Relaxed structures from a DFT study of the step H2O(g) → OH* + H* (at an adatom and the nearest rest atom (bare Ga and bare Ga)) on clean GaN(0001)-2×2 with Ga adatoms

They can include metastable forms, forms that only their symmetry keeps from distorting, and reference structures, such as a clean host or a free molecule. Many lattices were held, and may come from another functional. Learned potentials proposed many of the starting structures, and made any amorphous part.

A slab (3 B, 9 F, 51 Ga, 11 H, 48 N and 1 O atoms), relaxed in r2SCAN+rVV10 with the first 45 atoms held:
123
Lattice="11.0051 0 0 -5.5026 9.5307 0 0 0 23" pbc="T T F"
F 3.091 1.156 4.75
F 8.459 2.099 4.75
F -0.544 3.099 4.75
F -2.412 4.332 4.75
F 2.956 5.276 4.75
F 4.958 6.276 4.75
F 3.091 7.509 4.75
F -2.546 8.453 4.75
F -0.544 9.453 4.75
B 3.668 0 5.207
B -1.834 3.177 5.207
B 3.668 6.354 5.207
H 9.171 0 5.737
H 0.917 1.588 5.737
H 6.42 1.588 5.737
H 3.668 3.177 5.737
H 0.917 4.765 5.737
H 6.42 4.765 5.737
H -1.834 6.354 5.737
H -4.585 7.942 5.737
H 0.917 7.942 5.737
N 3.668 0 6.747
N 9.171 0 6.747
N 0.917 1.588 6.747
N 6.42 1.588 6.747
N -1.834 3.177 6.747
N 3.668 3.177 6.747
N 0.917 4.765 6.747
N 6.42 4.765 6.747
N -1.834 6.354 6.747
N 3.668 6.354 6.747
N -4.585 7.942 6.747
N 0.917 7.942 6.747
Ga 1.834 0 7.385
Ga 7.337 0 7.385
Ga -0.917 1.588 7.385
Ga 4.586 1.588 7.385
Ga 1.834 3.177 7.385
Ga 7.337 3.177 7.385
Ga -0.917 4.765 7.385
Ga 4.585 4.765 7.385
Ga -3.668 6.354 7.385
Ga 1.834 6.354 7.385
Ga -0.917 7.942 7.385
Ga 4.585 7.942 7.385
N 1.825 0.005 9.328
N -0.909 1.583 9.326
N 4.587 1.594 9.333
N 1.833 3.172 9.321
N 7.329 3.181 9.334
N -0.913 4.77 9.328
N 4.592 4.757 9.334
N 1.825 6.358 9.332
N 7.334 6.352 9.323
N -0.909 7.94 9.333
N 4.588 7.95 9.329
N 1.833 9.528 9.325
Ga 3.661 -0.001 9.968
Ga 9.175 0.007 9.983
Ga 0.914 1.588 10.004
Ga 6.421 1.59 9.977
Ga -1.831 3.171 9.966
Ga 3.664 3.177 9.986
Ga 0.92 4.763 9.979
Ga 6.419 4.766 10
Ga -1.833 6.355 9.973
Ga 3.668 6.353 9.959
Ga -4.584 7.949 9.979
Ga 0.918 7.942 10.003
N 9.174 0.012 11.919
N 6.425 1.589 11.921
N -1.829 3.166 11.908
N 3.659 3.174 11.933
N 0.924 4.756 11.912
N 3.668 6.348 11.902
N -1.836 6.358 11.909
N -4.581 7.952 11.912
N -1.848 9.529 11.917
N 0.912 1.591 11.952
N 6.422 4.772 11.97
N 0.92 7.944 11.974
Ga 1.822 0 12.613
Ga 7.363 0.026 12.58
Ga 4.586 1.578 12.551
Ga 10.084 1.59 12.628
Ga 1.821 3.178 12.614
Ga 7.364 3.159 12.566
Ga -0.916 4.762 12.556
Ga 4.556 4.77 12.57
Ga 1.852 6.319 12.573
Ga -3.653 6.394 12.574
Ga -0.95 7.943 12.568
Ga 4.584 7.943 12.562
N -0.915 4.77 14.431
N 4.573 7.934 14.433
N 4.588 1.582 14.467
N 7.359 3.174 14.546
N 1.85 6.326 14.544
N -3.65 6.395 14.545
N 7.345 0.033 14.562
N 10.069 1.591 14.569
N 1.833 3.189 14.558
N 4.565 4.76 14.562
N -0.946 7.947 14.551
N -3.688 9.522 14.555
Ga 6.432 4.79 14.863
Ga 0.923 7.936 14.857
Ga 3.656 3.147 15.14
Ga 0.901 1.585 15.244
Ga -1.89 9.528 15.23
Ga 6.435 1.623 15.261
Ga -1.798 3.193 15.305
Ga 0.896 4.761 15.3
Ga -1.824 6.332 15.311
Ga 3.67 6.382 15.341
Ga 6.384 7.953 15.308
Ga 3.696 9.519 15.311
H 3.88 2.861 16.795
Ga 4.741 1.253 16.997
O 1.119 1.518 17.048
Ga -0.919 4.788 16.96
Ga 4.597 7.958 16.974
H 0.601 2.206 17.481

A slab (3 B, 9 F, 51 Ga, 11 H, 48 N and 1 O atoms), relaxed in rev-vdW-DF2 with the first 45 atoms held:
123
Lattice="11.0051 0 0 -5.5026 9.5307 0 0 0 23" pbc="T T F"
F 3.091 1.156 4.75
F 8.459 2.099 4.75
F -0.544 3.099 4.75
F -2.412 4.332 4.75
F 2.956 5.276 4.75
F 4.958 6.276 4.75
F 3.091 7.509 4.75
F -2.546 8.453 4.75
F -0.544 9.453 4.75
B 3.668 0 5.207
B -1.834 3.177 5.207
B 3.668 6.354 5.207
H 9.171 0 5.737
H 0.917 1.588 5.737
H 6.42 1.588 5.737
H 3.668 3.177 5.737
H 0.917 4.765 5.737
H 6.42 4.765 5.737
H -1.834 6.354 5.737
H -4.585 7.942 5.737
H 0.917 7.942 5.737
N 3.668 0 6.747
N 9.171 0 6.747
N 0.917 1.588 6.747
N 6.42 1.588 6.747
N -1.834 3.177 6.747
N 3.668 3.177 6.747
N 0.917 4.765 6.747
N 6.42 4.765 6.747
N -1.834 6.354 6.747
N 3.668 6.354 6.747
N -4.585 7.942 6.747
N 0.917 7.942 6.747
Ga 1.834 0 7.385
Ga 7.337 0 7.385
Ga -0.917 1.588 7.385
Ga 4.586 1.588 7.385
Ga 1.834 3.177 7.385
Ga 7.337 3.177 7.385
Ga -0.917 4.765 7.385
Ga 4.585 4.765 7.385
Ga -3.668 6.354 7.385
Ga 1.834 6.354 7.385
Ga -0.917 7.942 7.385
Ga 4.585 7.942 7.385
N 1.825 0.005 9.34
N -0.909 1.583 9.338
N 4.587 1.594 9.345
N 1.834 3.172 9.333
N 7.33 3.181 9.345
N -0.913 4.77 9.34
N 4.592 4.757 9.346
N 1.825 6.357 9.344
N 7.334 6.353 9.335
N -0.909 7.939 9.345
N 4.588 7.95 9.341
N 1.834 9.528 9.337
Ga 3.661 -0.001 9.993
Ga 9.176 0.006 10.012
Ga 0.914 1.588 10.029
Ga 6.421 1.59 10.002
Ga -1.83 3.171 9.992
Ga 3.664 3.177 10.013
Ga 0.92 4.762 10.007
Ga 6.42 4.766 10.023
Ga -1.832 6.354 9.999
Ga 3.669 6.354 9.985
Ga -4.585 7.949 10.007
Ga 0.918 7.942 10.025
N -1.827 3.167 11.947
N 3.669 6.349 11.94
N -1.834 6.355 11.948
N 9.175 0.01 11.96
N 0.911 1.591 11.987
N 6.425 1.588 11.958
N 3.66 3.172 11.972
N 0.924 4.755 11.952
N 6.423 4.772 12.002
N 0.921 7.943 12.006
N -4.583 7.951 11.953
N -1.848 9.528 11.955
Ga 7.362 0.024 12.628
Ga 4.588 1.576 12.602
Ga 7.363 3.16 12.613
Ga -0.915 4.761 12.614
Ga 4.559 4.769 12.618
Ga 1.852 6.319 12.622
Ga -3.652 6.392 12.624
Ga -0.946 7.941 12.615
Ga 4.583 7.941 12.621
Ga 1.821 0.001 12.659
Ga 10.084 1.591 12.679
Ga 1.822 3.176 12.665
N 4.591 1.578 14.533
N -0.914 4.769 14.503
N 4.574 7.934 14.506
N 7.346 0.034 14.622
N 10.071 1.592 14.631
N 1.834 3.185 14.62
N 7.36 3.173 14.604
N 4.563 4.761 14.619
N 1.854 6.324 14.602
N -3.646 6.395 14.605
N -0.947 7.945 14.611
N -3.691 9.524 14.613
Ga 6.431 4.791 14.937
Ga 0.924 7.934 14.929
Ga 3.66 3.147 15.22
Ga 3.612 -0.001 15.291
Ga 0.902 1.585 15.319
Ga 6.435 1.625 15.341
Ga -1.802 3.192 15.383
Ga 0.9 4.761 15.375
Ga -1.823 6.332 15.398
Ga 3.671 6.377 15.431
Ga 6.388 7.952 15.383
Ga 3.694 9.521 15.388
H 3.878 2.88 16.875
Ga 4.749 1.223 17.123
O 1.109 1.497 17.14
Ga -0.914 4.78 17.081
Ga 4.604 7.967 17.095
H 0.607 2.213 17.571

A slab (3 B, 9 F, 51 Ga, 11 H, 48 N and 1 O atoms), relaxed in PBEsol with the first 45 atoms held:
123
Lattice="11.0051 0 0 -5.5026 9.5307 0 0 0 23" pbc="T T F"
F 3.091 1.156 4.75
F 8.459 2.099 4.75
F -0.544 3.099 4.75
F -2.412 4.332 4.75
F 2.956 5.276 4.75
F 4.958 6.276 4.75
F 3.091 7.509 4.75
F -2.546 8.453 4.75
F -0.544 9.453 4.75
B 3.668 0 5.207
B -1.834 3.177 5.207
B 3.668 6.354 5.207
H 9.171 0 5.737
H 0.917 1.588 5.737
H 6.42 1.588 5.737
H 3.668 3.177 5.737
H 0.917 4.765 5.737
H 6.42 4.765 5.737
H -1.834 6.354 5.737
H -4.585 7.942 5.737
H 0.917 7.942 5.737
N 3.668 0 6.747
N 9.171 0 6.747
N 0.917 1.588 6.747
N 6.42 1.588 6.747
N -1.834 3.177 6.747
N 3.668 3.177 6.747
N 0.917 4.765 6.747
N 6.42 4.765 6.747
N -1.834 6.354 6.747
N 3.668 6.354 6.747
N -4.585 7.942 6.747
N 0.917 7.942 6.747
Ga 1.834 0 7.385
Ga 7.337 0 7.385
Ga -0.917 1.588 7.385
Ga 4.586 1.588 7.385
Ga 1.834 3.177 7.385
Ga 7.337 3.177 7.385
Ga -0.917 4.765 7.385
Ga 4.585 4.765 7.385
Ga -3.668 6.354 7.385
Ga 1.834 6.354 7.385
Ga -0.917 7.942 7.385
Ga 4.585 7.942 7.385
N 1.825 0.005 9.327
N -0.909 1.583 9.325
N 4.587 1.594 9.333
N 1.834 3.172 9.32
N 7.329 3.181 9.333
N -0.913 4.77 9.328
N 4.593 4.757 9.333
N 1.825 6.358 9.331
N 7.334 6.352 9.323
N -0.909 7.939 9.333
N 4.588 7.95 9.329
N 1.833 9.528 9.325
Ga 9.175 0.007 9.985
Ga 0.914 1.588 10.003
Ga 6.421 1.59 9.978
Ga -1.83 3.171 9.966
Ga 3.665 3.177 9.987
Ga 0.92 4.763 9.98
Ga 6.42 4.766 10
Ga -1.833 6.354 9.975
Ga 3.669 6.353 9.959
Ga -4.584 7.949 9.981
Ga 0.918 7.941 10.002
Ga -1.841 9.529 9.968
N 9.174 0.011 11.92
N 0.912 1.591 11.95
N 6.426 1.588 11.922
N -1.828 3.166 11.909
N 3.659 3.173 11.934
N 0.924 4.756 11.914
N 3.668 6.347 11.903
N -1.835 6.357 11.912
N -4.581 7.952 11.915
N -1.848 9.528 11.918
N 6.423 4.772 11.971
N 0.92 7.944 11.974
Ga 4.587 1.577 12.549
Ga 1.821 0.002 12.613
Ga 7.364 0.025 12.581
Ga 10.085 1.59 12.629
Ga 1.821 3.176 12.613
Ga 7.365 3.159 12.567
Ga -0.916 4.761 12.559
Ga 4.557 4.769 12.571
Ga 1.853 6.318 12.575
Ga -3.651 6.394 12.578
Ga -0.949 7.942 12.571
Ga 4.584 7.942 12.564
N -0.913 4.767 14.433
N 4.575 7.934 14.434
N 4.589 1.58 14.465
N 7.359 3.174 14.548
N 1.852 6.326 14.546
N 7.345 0.032 14.564
N 10.071 1.59 14.568
N 1.835 3.186 14.557
N 4.566 4.76 14.564
N -3.646 6.393 14.55
N -0.946 7.945 14.556
N -3.69 9.524 14.556
Ga 6.432 4.79 14.856
Ga 0.924 7.935 14.851
Ga 3.659 3.145 15.136
Ga -1.892 9.528 15.221
Ga 0.902 1.585 15.254
Ga 6.435 1.623 15.26
Ga -1.799 3.189 15.302
Ga 0.9 4.759 15.295
Ga -1.821 6.327 15.317
Ga 3.673 6.382 15.343
Ga 6.386 7.953 15.306
Ga 3.697 9.521 15.308
H 3.874 2.869 16.797
Ga 4.737 1.252 16.996
Ga -0.912 4.774 16.968
Ga 4.599 7.965 16.98
O 1.092 1.535 17.061
H 0.595 2.279 17.452
